Relaxed point defects in PbBe2P2O8 (P21/c)

Each is one defect in a periodic cell, named by the atoms that it adds and removes. Nearby atoms may have rearranged, and its site needn't be the most stable one. Unless it was free, the lattice is the bulk crystal's, which may come from another functional.

F in place of one O atom (Be16FO63P16Pb8, charge +1), loosely relaxed in r2SCAN:
104
Lattice="-8.0703 0 -8.4166 8.1019 0 -8.4133 8.0861 -9.0456 0.0016" pbc="T T T"
O 4.522 -5.789 -15.652
O 7.941 -8.24 -15.092
Be -0.56 -0.74 -14.914
P 3.555 -5.305 -14.558
O 3.923 -3.852 -14.287
O 3.607 -1.272 -13.804
O 0.394 -1.3 -13.703
Pb 9.922 -8.18 -13.383
O 3.618 -6.167 -13.3
O 8.626 -6.097 -13.168
P 0.547 -2.751 -13.185
Be 3.432 -2.803 -13.146
O 1.94 -3 -12.655
O 6.187 -6.065 -12.579
Be 4.688 -6.27 -12.075
O -0.49 -2.912 -12.058
P 7.579 -6.284 -12.043
O 4.5 -2.865 -11.931
Pb -1.971 -0.869 -11.748
O 7.787 -7.745 -11.562
O 4.504 -7.777 -11.462
O 10.212 -8.161 -10.903
O 2.109 -8.112 -10.929
O -0.113 -5.318 -10.924
O 7.914 -5.32 -10.894
O 4.241 -5.187 -10.936
Be -0.578 -3.795 -10.723
Be 7.52 -3.769 -10.705
P 4.58 -3.725 -10.673
P 3.541 -8.272 -10.38
Be 8.694 -8.318 -10.307
P 11.653 -8.264 -10.339
O -2.09 -3.672 -10.118
O 6.008 -3.549 -10.098
O 0.149 -0.799 -10.117
O -4.181 -0.677 -10.112
O 3.964 -0.659 -10.047
O 3.604 -3.259 -9.581
O 0.372 -3.229 -9.505
O 8.484 -3.215 -9.505
Pb 1.956 -5.316 -9.346
Pb 10.086 -5.348 -9.303
O 3.619 -7.42 -9.104
O 11.708 -7.375 -9.101
O 0.522 -7.434 -8.951
O 8.612 -7.435 -8.977
Be -4.66 -1.762 -9.004
P 0.533 -1.776 -8.986
Be 3.438 -1.758 -8.956
P 8.641 -1.771 -8.983
O -6.133 -1.516 -8.474
O 1.935 -1.521 -8.487
O 6.194 -7.523 -8.383
O 14.262 -7.516 -8.353
Be 4.766 -7.064 -8.119
Be 12.761 -7.296 -7.856
P -0.517 -7.275 -7.828
P 7.593 -7.269 -7.84
O -3.574 -1.61 -7.76
O -0.489 -1.627 -7.845
O 7.616 -1.602 -7.844
O 4.491 -1.682 -7.71
Pb -1.896 -3.801 -7.559
Pb 6.147 -3.627 -7.501
O -0.362 -5.82 -7.31
O 4.502 -5.764 -7.297
O 7.726 -5.828 -7.318
F 4.245 -8.426 -6.721
O 12.28 -8.395 -6.748
O 7.936 -8.26 -6.718
O 2.115 -5.426 -6.737
O 10.197 -5.45 -6.72
Be -0.537 -0.756 -6.51
P 4.563 -0.798 -6.467
P -3.488 -0.915 -6.447
P 3.546 -5.319 -6.167
Be 8.682 -5.271 -6.11
Be 0.615 -5.246 -6.116
O 0.161 -3.723 -5.919
O 8.259 -3.731 -5.902
O -2.081 -0.909 -5.893
O 5.999 -0.944 -5.901
O 3.94 -3.887 -5.843
O 3.611 -1.271 -5.359
O 0.4 -1.3 -5.301
Pb 10.075 -8.2 -5.105
O 3.635 -6.256 -4.967
O 8.584 -6.156 -4.772
P 0.543 -2.749 -4.782
Be 3.437 -2.78 -4.75
O 1.938 -3.018 -4.27
O 6.163 -6.035 -4.135
Be 4.659 -6.292 -3.681
P 7.56 -6.302 -3.63
O -0.484 -2.909 -3.645
O 4.504 -2.854 -3.508
Pb -1.934 -0.835 -3.205
O 7.703 -7.743 -3.089
O 4.488 -7.787 -3.043
O 4.124 -5.188 -2.598
P 4.548 -3.761 -2.279
Be 8.672 -8.29 -1.892
O 0.162 -0.786 -1.697
O 3.607 -3.267 -1.165

F in place of one O atom (Be16FO63P16Pb8, charge -1), loosely relaxed in r2SCAN:
104
Lattice="-8.0703 0 -8.4166 8.1019 0 -8.4133 8.0861 -9.0456 0.0016" pbc="T T T"
O 4.492 -5.783 -15.663
O 8.008 -8.276 -15.123
Be -0.537 -0.752 -14.923
P 3.52 -5.31 -14.581
O 3.876 -3.858 -14.303
O 0.397 -1.327 -13.718
O 3.711 -1.242 -13.744
Pb 10.162 -8.303 -13.535
O 3.596 -6.172 -13.327
O 8.618 -6.166 -13.19
P 0.567 -2.767 -13.191
Be 3.463 -2.742 -13.181
O 1.966 -2.983 -12.666
O 6.193 -6.035 -12.583
Be 4.687 -6.283 -12.122
P 7.589 -6.3 -12.06
O -0.471 -2.942 -12.067
O 4.541 -2.876 -11.94
Pb -1.919 -0.847 -11.732
O 4.485 -7.843 -11.616
O 7.701 -7.73 -11.491
O 2.112 -8.22 -11.011
O 4.217 -5.191 -11.003
O -0.15 -5.337 -10.882
O 7.974 -5.308 -10.94
O 10.16 -8.044 -10.792
Be -0.562 -3.792 -10.702
P 4.597 -3.758 -10.691
Be 7.554 -3.778 -10.695
P 3.561 -8.262 -10.457
Be 8.635 -8.28 -10.263
P 11.616 -8.229 -10.328
O -2.062 -3.576 -10.095
O 6.03 -3.623 -10.116
O 0.185 -0.797 -10.126
O 3.906 -0.641 -10.089
O -4.114 -0.62 -10.035
O 3.648 -3.259 -9.593
O 0.447 -3.217 -9.558
O 8.503 -3.249 -9.472
O 3.657 -7.239 -9.345
Pb 10.081 -5.402 -9.316
Pb 1.941 -5.349 -9.228
O 11.756 -7.369 -9.076
O 0.545 -7.476 -8.998
P 0.581 -1.783 -9.009
P 8.658 -1.787 -8.973
Be 3.466 -1.75 -8.979
O 8.425 -7.459 -8.894
Be -4.596 -1.718 -8.888
O -6.123 -1.52 -8.461
O 1.974 -1.518 -8.49
O 14.303 -7.513 -8.317
O 5.989 -7.541 -8.22
Be 4.419 -7.187 -7.917
O -0.43 -1.647 -7.862
P -0.454 -7.289 -7.838
Be 12.805 -7.277 -7.843
O 7.624 -1.625 -7.843
P 7.404 -7.321 -7.742
O -3.549 -1.663 -7.666
O 4.513 -1.65 -7.725
Pb 6.146 -3.697 -7.519
Pb -2.019 -3.567 -7.414
O -0.25 -5.848 -7.339
O 4.447 -5.662 -7.323
O 7.609 -5.883 -7.202
F 3.118 -7.784 -7.126
O 12.304 -8.377 -6.74
O 10.157 -5.479 -6.737
O 2.118 -5.19 -6.671
O 7.787 -8.322 -6.628
Be -0.536 -0.864 -6.459
P 4.582 -0.783 -6.47
P -3.32 -0.711 -6.406
Be 8.648 -5.302 -6.089
Be 0.605 -5.246 -6.091
P 3.559 -5.215 -6.143
O 8.278 -3.75 -5.905
O 6.014 -0.927 -5.9
O 4.064 -3.814 -5.801
O 0.106 -3.74 -5.838
O -1.958 -1.416 -5.842
O 3.622 -1.256 -5.366
O 0.522 -1.329 -5.308
Pb 10.068 -8.213 -5.124
O 3.639 -6.149 -4.942
O 8.602 -6.141 -4.724
P 0.587 -2.767 -4.749
Be 3.48 -2.752 -4.722
O 1.985 -3.085 -4.268
O 6.167 -6.049 -4.129
Be 4.653 -6.249 -3.668
P 7.557 -6.314 -3.602
O -0.419 -2.852 -3.586
O 4.499 -2.799 -3.459
Pb -2.013 -0.901 -3.378
O 7.705 -7.761 -3.095
O 4.42 -7.746 -3.054
O 4.183 -5.144 -2.552
P 4.574 -3.705 -2.228
Be 8.676 -8.351 -1.926
O 0.166 -0.832 -1.699
O 3.62 -3.243 -1.117

F in place of one O atom (Be16FO63P16Pb8, atomic moments summing to 0.7 μB), loosely relaxed in r2SCAN:
104
Lattice="-8.0703 0 -8.4166 8.1019 0 -8.4133 8.0861 -9.0456 0.0016" pbc="T T T"
O 4.501 -5.772 -15.67
O 7.986 -8.254 -15.116
Be -0.546 -0.742 -14.915
P 3.529 -5.291 -14.583
O 3.89 -3.837 -14.307
O 3.671 -1.229 -13.77
O 0.397 -1.307 -13.709
Pb 10.058 -8.222 -13.475
O 3.603 -6.153 -13.33
O 8.614 -6.152 -13.175
P 0.559 -2.751 -13.186
Be 3.45 -2.761 -13.164
O 1.958 -2.978 -12.66
O 6.185 -6.031 -12.593
Be 4.682 -6.266 -12.117
O -0.478 -2.92 -12.06
P 7.57 -6.292 -12.049
O 4.527 -2.853 -11.943
Pb -1.941 -0.841 -11.745
O 4.478 -7.807 -11.574
O 7.701 -7.73 -11.504
O 2.101 -8.179 -10.98
O 4.225 -5.176 -10.988
O -0.147 -5.325 -10.897
O 7.946 -5.305 -10.925
O 10.162 -8.072 -10.838
Be -0.572 -3.787 -10.712
Be 7.541 -3.767 -10.7
P 4.589 -3.732 -10.695
P 3.546 -8.243 -10.431
Be 8.635 -8.287 -10.277
P 11.614 -8.235 -10.34
O -2.078 -3.61 -10.093
O 6.019 -3.578 -10.118
O 0.166 -0.795 -10.118
O -4.133 -0.614 -10.053
O 3.915 -0.641 -10.081
O 3.633 -3.249 -9.594
O 0.413 -3.221 -9.535
O 8.493 -3.226 -9.483
O 3.628 -7.261 -9.273
Pb 10.069 -5.38 -9.315
Pb 1.973 -5.317 -9.306
O 11.725 -7.366 -9.09
O 0.536 -7.439 -8.974
P 0.563 -1.779 -9.002
P 8.651 -1.775 -8.966
Be -4.628 -1.723 -8.952
Be 3.454 -1.745 -8.972
O 8.446 -7.446 -8.92
O -6.124 -1.506 -8.466
O 1.959 -1.52 -8.488
O 14.279 -7.52 -8.339
O 6.032 -7.604 -8.178
Be 12.778 -7.281 -7.854
Be 4.517 -7.184 -7.938
O -0.448 -1.647 -7.851
P -0.491 -7.276 -7.837
O 7.621 -1.616 -7.834
P 7.458 -7.32 -7.744
O -3.543 -1.656 -7.721
O 4.508 -1.649 -7.726
Pb -1.926 -3.709 -7.486
Pb 6.136 -3.673 -7.507
O -0.328 -5.831 -7.315
O 4.454 -5.689 -7.327
O 7.629 -5.876 -7.221
F 3.558 -8.057 -6.987
O 12.29 -8.376 -6.744
O 10.166 -5.457 -6.737
O 2.106 -5.332 -6.703
O 7.875 -8.312 -6.636
Be -0.492 -0.841 -6.468
P 4.575 -0.781 -6.471
P -3.348 -0.905 -6.404
P 3.548 -5.25 -6.161
Be 0.602 -5.258 -6.094
Be 8.654 -5.289 -6.09
O 0.136 -3.744 -5.86
O 8.268 -3.738 -5.897
O 6.007 -0.919 -5.901
O 3.99 -3.827 -5.841
O -1.953 -1.295 -5.813
O 3.622 -1.258 -5.364
O 0.524 -1.328 -5.306
Pb 10.085 -8.201 -5.117
O 3.634 -6.172 -4.949
P 0.587 -2.767 -4.754
O 8.597 -6.146 -4.734
Be 3.466 -2.76 -4.735
O 1.979 -3.08 -4.257
O 6.162 -6.046 -4.136
Be 4.652 -6.257 -3.672
P 7.554 -6.306 -3.611
O -0.432 -2.86 -3.603
O 4.511 -2.825 -3.487
Pb -1.965 -0.865 -3.248
O 4.435 -7.758 -3.058
O 7.696 -7.749 -3.083
O 4.163 -5.159 -2.562
P 4.56 -3.721 -2.25
Be 8.675 -8.316 -1.904
O 0.154 -0.804 -1.684
O 3.604 -3.24 -1.148
